Relaxed structures: Ni5As

In Ni5As, one As atom in 6 was replaced by Zn or Sb. All runs used one cell of 36 atoms, in which the atoms and the lattice relaxed.

Zn substituting for As in Ni5As (C2/m), 1 in 6, spin-polarized, relaxed in r2SCAN:
36
Lattice="0 6.9677 0 -7.4658 3.4838 -0.4192 2.0749 3.4838 7.6855" pbc="T T T"
Ni -2.488 1.73 -0.139
Ni -2.488 5.238 -0.139
Ni -0.005 1.782 0.001
Ni -0.005 5.185 0.001
Zn -6.285 10.451 0.899
Ni -6.289 6.968 0.994
Ni -3.806 3.484 1.082
As -3.798 6.968 1.06
As -1.323 3.484 1.194
Ni -1.3 6.968 1.234
Ni -5.118 5.228 2.269
Ni -5.118 8.707 2.269
Ni -2.628 5.231 2.401
Ni -2.628 8.704 2.401
Ni -0.135 1.744 2.547
Ni -0.135 5.224 2.547
Ni -6.428 10.451 3.41
Ni -3.95 10.451 3.538
Ni -3.937 6.968 3.578
Ni -1.456 3.484 3.699
Ni -1.439 6.968 3.69
Ni 1.037 3.484 3.859
Ni -5.254 8.719 4.724
Ni -5.254 12.184 4.724
Ni -2.762 5.224 4.859
Ni -2.762 8.711 4.859
Ni -0.278 5.23 4.994
Ni -0.278 8.705 4.994
Ni -4.081 6.968 6.055
As -4.075 10.451 6.056
Ni -1.552 10.451 6.149
As -1.63 6.968 6.238
Ni 0.857 6.968 6.293
As 0.937 3.484 6.38
Ni -2.896 8.744 7.402
Ni -2.896 12.159 7.402

Zn substituting for As in Ni5As (C2/m), 1 in 6, spin-polarized, relaxed in PBEsol:
36
Lattice="0 6.8264 0 -7.5213 3.4132 -0.3194 1.9893 3.4132 7.655" pbc="T T T"
Ni -5.02 5.27 -0.194
Ni -5.02 8.383 -0.194
Ni -2.516 1.919 -0.105
Ni -2.516 4.908 -0.105
Ni -6.486 6.826 1.041
Zn -6.378 10.24 0.998
Ni -3.986 3.413 1.153
As -3.822 6.826 1.168
Ni -1.445 6.826 1.175
As -1.331 3.413 1.302
Ni -5.215 5.168 2.321
Ni -5.215 8.485 2.321
Ni -2.711 5.095 2.424
Ni -2.711 8.558 2.424
Ni -0.209 1.677 2.532
Ni -0.209 5.149 2.532
Ni -6.507 10.24 3.486
Ni -3.989 6.826 3.649
Ni -4.044 10.24 3.593
Ni -1.513 6.826 3.695
Ni -1.508 3.413 3.754
Ni 0.973 3.413 3.816
Ni -5.322 8.492 4.791
Ni -5.322 11.988 4.791
Ni -2.816 5.073 4.931
Ni -2.816 8.579 4.931
Ni -0.311 5.153 5.016
Ni -0.311 8.5 5.016
Ni -4.073 6.826 6.149
As -4.203 10.24 6.065
As -1.728 6.826 6.164
As 0.86 3.413 6.3
Ni 0.943 6.826 6.25
Ni -1.493 10.24 6.265
Ni 1.963 5.062 7.625
Ni 1.963 8.59 7.625

Sb substituting for As in Ni5As (C2/m), 1 in 6, relaxed in r2SCAN:
36
Lattice="0 6.8865 0 -7.6032 3.4433 -0.2524 1.941 3.4433 7.704" pbc="T T T"
Ni -5.067 5.417 -0.156
Ni -5.067 8.356 -0.156
Ni -6.642 6.887 1.099
Ni -1.595 6.887 1.109
Sb -6.468 10.33 1.09
Ni -4.042 3.443 1.23
As -3.903 6.887 1.276
As -1.38 3.443 1.381
Ni -5.286 5.264 2.417
Ni -5.286 8.509 2.417
Ni -2.775 5.14 2.481
Ni -2.775 8.633 2.481
Ni -0.279 1.703 2.57
Ni -0.279 5.184 2.57
Ni -6.609 10.33 3.616
Ni -1.563 6.887 3.73
Ni -4.114 10.33 3.676
Ni -1.563 3.443 3.822
Ni 0.943 3.443 3.844
Ni -4.04 6.887 3.753
Ni -5.402 8.554 4.882
Ni -5.402 12.105 4.882
Ni -2.865 5.095 5.016
Ni -2.865 8.678 5.016
Ni -0.343 5.199 5.061
Ni -0.343 8.574 5.061
As -1.775 6.887 6.136
As -4.306 10.33 6.11
Ni -4.108 6.887 6.241
As 0.832 3.443 6.274
Ni 0.945 6.887 6.278
Ni -1.473 10.33 6.389
Ni 1.873 5.096 7.636
Ni -0.615 5.486 7.607
Ni -0.615 8.287 7.607
Ni 1.873 8.677 7.636

Sb substituting for As in Ni5As (C2/m), 1 in 6, relaxed in PBEsol:
36
Lattice="0 6.8695 0 -7.5793 3.4348 -0.2674 1.9509 3.4348 7.6797" pbc="T T T"
Ni -5.047 5.39 -0.17
Ni -5.047 8.349 -0.17
Ni -6.598 6.87 1.088
Ni -1.574 6.87 1.097
Sb -6.444 10.304 1.066
Ni -4.02 3.435 1.216
As -3.886 6.87 1.255
As -1.365 3.435 1.365
Ni -5.26 5.247 2.396
Ni -5.26 8.492 2.396
Ni -2.757 5.129 2.463
Ni -2.757 8.61 2.463
Ni -0.269 1.699 2.56
Ni -0.269 5.17 2.56
Ni -6.582 10.304 3.59
Ni -4.021 6.87 3.729
Ni -1.553 6.87 3.712
Ni -4.093 10.304 3.652
Ni -1.549 3.435 3.806
Ni 0.946 3.435 3.833
Ni -5.381 8.535 4.854
Ni -5.381 12.074 4.854
Ni -2.851 5.084 4.99
Ni -0.337 5.185 5.044
Ni -0.337 8.554 5.044
Ni -2.851 8.655 4.99
As -1.764 6.87 6.123
As -4.282 10.304 6.085
Ni -4.101 6.87 6.203
As 0.843 3.435 6.266
Ni 0.942 6.87 6.254
Ni -1.467 10.304 6.36
Ni 1.89 5.103 7.617
Ni -0.595 5.461 7.579
Ni -0.595 8.278 7.579
Ni 1.89 8.636 7.617
